Relaxed structures from a DFT study of Cl at the asymmetric 35.4° grain boundary (1 -4 1)/(-11 -4 5) (Σ27) in L12 Al3Sc

They can include metastable forms and reference structures, such as a clean host or a free molecule. Learned potentials proposed many of the starting structures, and made any amorphous part.

The guest in the perfect crystal (Al108ClSc36), relaxed in r2SCAN:
145
Lattice="14.7345 0 0 -5.6671 13.6011 0 4.5337 6.8005 12.2598" pbc="T T T"
Al 2.846 0.572 0.015
Sc 5.637 1.141 0.019
Al -0.548 2.837 0.013
Sc 2.281 3.406 0.007
Al 5.103 3.975 0.002
Sc 7.924 4.573 0.019
Al 10.785 5.117 0.029
Sc 4.543 6.8 0.006
Al 7.377 7.368 0.015
Sc 10.217 7.935 0.009
Al 3.98 9.631 0.013
Sc 6.832 10.167 0.035
Sc -2.252 11.333 0.008
Al 0.568 11.895 0.029
Sc -5.614 13.599 0.035
Al 8.424 1.763 0.173
Al 6.439 12.906 0.531
Al 12.473 3.97 2.04
Al 0.579 4.538 2.042
Al 3.411 5.104 2.047
Al 11.922 6.813 2.045
Al 0.015 7.368 2.037
Al 2.844 7.937 2.043
Al 11.346 9.637 2.05
Al -0.561 10.191 2.046
Al 2.275 10.776 2.04
Al 13.084 1.198 2.089
Al 1.155 1.711 2.061
Al 3.969 2.273 2.055
Al 6.772 2.863 2.075
Al 9.648 3.426 2.061
Al 6.239 5.677 2.054
Al 9.074 6.237 2.053
Al 5.675 8.491 2.061
Al 8.517 9.036 2.061
Al 5.067 11.279 2.089
Al 8.099 11.801 2.144
Al -3.922 12.479 2.06
Al -1.123 13.042 2.053
Al 1.693 13.595 2.062
Al 4.534 14.178 2.109
Sc 11.345 2.281 4.106
Al 14.186 2.846 4.109
Sc 2.276 3.406 4.09
Al 5.102 3.976 4.101
Sc 7.935 4.537 4.096
Al 10.772 5.099 4.084
Sc 13.609 5.665 4.074
Al 1.712 6.236 4.077
Sc 4.542 6.805 4.089
Al 7.374 7.364 4.095
Sc 10.208 7.925 4.081
Al 13.046 8.504 4.094
Sc 1.148 9.076 4.076
Al 3.971 9.628 4.11
Sc 6.813 10.19 4.106
Al 9.662 10.76 4.114
Sc -2.246 11.345 4.081
Al 0.58 11.912 4.085
Sc 3.401 12.468 4.107
Al 6.249 13.035 4.07
Sc 9.091 13.609 4.106
Al -2.818 14.176 4.095
Sc 0.008 14.747 4.096
Al 2.835 15.311 4.095
Al 9.635 3.401 6.133
Al 12.471 3.975 6.13
Al 15.31 4.54 6.123
Al 3.398 5.113 6.128
Al 6.233 5.665 6.135
Al 9.066 6.234 6.128
Al 11.878 6.766 6.096
Al 14.77 7.354 6.093
Al 2.841 7.94 6.124
Al 5.676 8.502 6.134
Al 8.504 9.061 6.13
Al 11.29 9.674 6.087
Al -0.532 10.249 6.096
Al 2.27 10.777 6.131
Al 5.118 11.35 6.133
Al 7.946 11.903 6.135
Al 10.784 12.482 6.13
Al -1.123 13.051 6.129
Al 1.71 13.615 6.134
Al 4.541 14.173 6.134
Al 7.37 14.728 6.133
Al 10.213 15.309 6.135
Al -1.689 15.884 6.136
Al 1.137 16.442 6.14
Al 12.966 8.558 7.836
Al 10.755 5.092 8.148
Al 16.455 6.232 8.116
Al 3.997 9.657 8.134
Al 0.581 11.931 8.149
Al 8.502 16.413 8.136
Sc 7.935 4.535 8.175
Sc 13.58 5.697 8.159
Sc 4.539 6.799 8.178
Al 7.373 7.371 8.171
Sc 10.195 7.938 8.161
Sc 15.842 9.09 8.159
Sc 6.826 10.212 8.164
Al 9.642 10.772 8.18
Sc 12.47 11.354 8.161
Sc 3.413 12.477 8.173
Al 6.243 13.038 8.178
Sc 9.076 13.588 8.164
Al 11.908 14.177 8.17
Sc 0.008 14.748 8.176
Al 2.842 15.306 8.177
Sc 5.674 15.869 8.173
Sc 11.348 17.012 8.179
Al -0.559 17.574 8.194
Al 13.875 7.949 10.079
Al 9.012 6.241 10.218
Al 11.716 6.653 10.23
Al 3.063 8.057 10.16
Al 5.738 8.507 10.211
Al 8.522 9.09 10.218
Al 11.364 9.626 10.219
Al 14.241 10.442 10.229
Al 2.294 10.769 10.21
Al 5.112 11.325 10.212
Al 7.943 11.906 10.219
Al 10.765 12.454 10.217
Al 13.584 13.098 10.218
Al 1.707 13.603 10.218
Al 4.545 14.171 10.217
Al 7.39 14.742 10.212
Al 10.229 15.25 10.212
Al 13.058 15.889 10.225
Al 1.156 16.43 10.222
Al 3.978 17.01 10.218
Al 6.82 17.558 10.21
Al 9.619 17.895 10.159
Al 0.567 19.254 10.224
Al 12.466 18.713 10.258
Cl 15.589 6.819 10.932
Sc 15.851 9.053 12.248
Sc 7.952 19.308 12.246
Sc 3.413 12.465 12.258
Al 6.244 13.038 12.258
Al 2.85 15.302 12.255
Sc 5.684 15.873 12.259
Al 14.199 17.558 12.257

The guest in the perfect crystal (Al108ClSc36), relaxed in r2SCAN:
145
Lattice="14.7345 0 0 -5.6671 13.6011 0 4.5337 6.8005 12.2598" pbc="T T T"
Al 2.835 0.574 0.024
Sc 5.655 1.138 0.003
Al 8.484 1.702 0.007
Sc 2.296 3.427 0.015
Al 5.105 3.973 0.001
Al 10.752 5.117 0.023
Sc -1.14 5.718 0.013
Sc 4.526 6.795 0
Al 7.357 7.354 -0.001
Sc 10.189 7.938 0.003
Al -1.717 8.522 0.001
Sc 1.111 9.072 0
Sc 6.782 10.16 0.03
Al 9.621 10.767 0.008
Al 0.538 11.901 -0.001
Sc 3.351 12.451 0.029
Al -0.519 2.927 0.143
Al 6.089 12.844 0.562
Al 3.968 2.281 2.048
Al 6.795 2.838 2.043
Al 9.631 3.413 2.042
Al 3.402 5.108 2.045
Al 6.229 5.657 2.04
Al 9.055 6.239 2.045
Al 11.892 6.82 2.047
Al -0.014 7.386 2.045
Al 2.824 7.941 2.041
Al 11.321 9.644 2.043
Al -0.595 10.207 2.041
Al -3.975 12.482 2.042
Al -1.145 13.038 2.045
Al 1.147 1.705 2.057
Al 12.446 3.995 2.055
Al 0.578 4.571 2.064
Al 5.663 8.466 2.053
Al 8.497 9.057 2.05
Al 2.216 10.764 2.052
Al 4.972 11.166 2.141
Al 7.997 11.867 2.083
Al 1.671 13.608 2.05
Al 4.456 14.228 2.084
Al 7.372 14.765 2.103
Al 6.227 13.047 4.047
Sc 11.323 2.289 4.104
Al 14.165 2.851 4.093
Sc 2.262 3.408 4.086
Al 5.095 3.971 4.088
Sc 7.93 4.538 4.084
Al 10.757 5.112 4.091
Sc 13.589 5.678 4.086
Al 1.69 6.241 4.085
Sc 4.529 6.792 4.08
Al 7.369 7.361 4.075
Sc 10.194 7.94 4.084
Al 13.019 8.511 4.086
Sc 1.107 9.073 4.08
Al 3.941 9.618 4.14
Sc 6.805 10.194 4.087
Al 9.638 10.77 4.101
Sc 12.453 11.345 4.084
Al 0.539 11.913 4.076
Sc 3.37 12.482 4.087
Sc 9.071 13.612 4.105
Al -2.84 14.176 4.092
Sc -0.013 14.744 4.085
Al 2.813 15.319 4.102
Al 9.627 3.416 6.13
Al 12.464 3.977 6.134
Al 15.299 4.553 6.127
Al 3.392 5.106 6.12
Al 6.232 5.676 6.12
Al 9.063 6.237 6.122
Al 11.889 6.811 6.127
Al 14.721 7.375 6.12
Al 2.801 7.908 6.098
Al 5.704 8.483 6.093
Al 8.5 9.074 6.124
Al 11.324 9.644 6.123
Al -0.579 10.216 6.12
Al 2.216 10.808 6.093
Al 5.138 11.413 6.082
Al 7.933 11.916 6.127
Al 10.764 12.482 6.131
Al -1.151 13.046 6.122
Al 1.686 13.617 6.124
Al 4.526 14.187 6.127
Al 7.357 14.743 6.135
Al 10.191 15.316 6.135
Al -1.709 15.873 6.126
Al 1.126 16.443 6.123
Al 4.015 9.727 7.83
Al 16.42 6.234 8.124
Sc 4.546 6.844 8.148
Al 7.379 7.373 8.147
Al 13 8.516 8.131
Sc 1.147 9.108 8.149
Al 0.546 11.927 8.146
Al -0.56 17.557 8.13
Sc 7.925 4.542 8.168
Al 10.755 5.108 8.172
Sc 13.593 5.671 8.175
Sc 10.182 7.945 8.161
Sc 6.807 10.216 8.153
Al 9.629 10.782 8.163
Sc 12.456 11.343 8.167
Sc 3.391 12.493 8.154
Al 6.228 13.049 8.182
Sc 9.06 13.609 8.17
Al 11.891 14.172 8.171
Sc -0.003 14.734 8.161
Al 2.828 15.317 8.163
Sc 5.656 15.879 8.171
Al 8.49 16.441 8.188
Sc 11.32 17.01 8.175
Al 3.375 8.773 10.051
Al 6.216 5.665 10.207
Al 9.041 6.248 10.212
Al 11.835 6.785 10.208
Al 14.483 7.4 10.153
Al 5.878 8.456 10.227
Al 8.543 9.104 10.212
Al 11.341 9.629 10.208
Al 14.15 10.199 10.206
Al 2.123 10.961 10.227
Al 5.077 11.323 10.214
Al 7.925 11.915 10.212
Al 10.761 12.471 10.212
Al 13.603 13.029 10.213
Al 1.694 13.669 10.213
Al 4.531 14.18 10.212
Al 7.356 14.738 10.215
Al 10.179 15.302 10.218
Al 13.023 15.813 10.207
Al 1.103 16.453 10.208
Al 3.951 17.011 10.212
Al 6.788 17.563 10.218
Al 12.577 18.492 10.151
Al 9.626 18.146 10.251
Cl 17 7.08 10.964
Sc 19.245 6.833 12.248
Sc 15.887 9.066 12.245
Al 8.473 16.417 12.246
Sc 12.466 11.332 12.254
Al 6.229 13.049 12.255
Sc 2.245 18.146 12.254
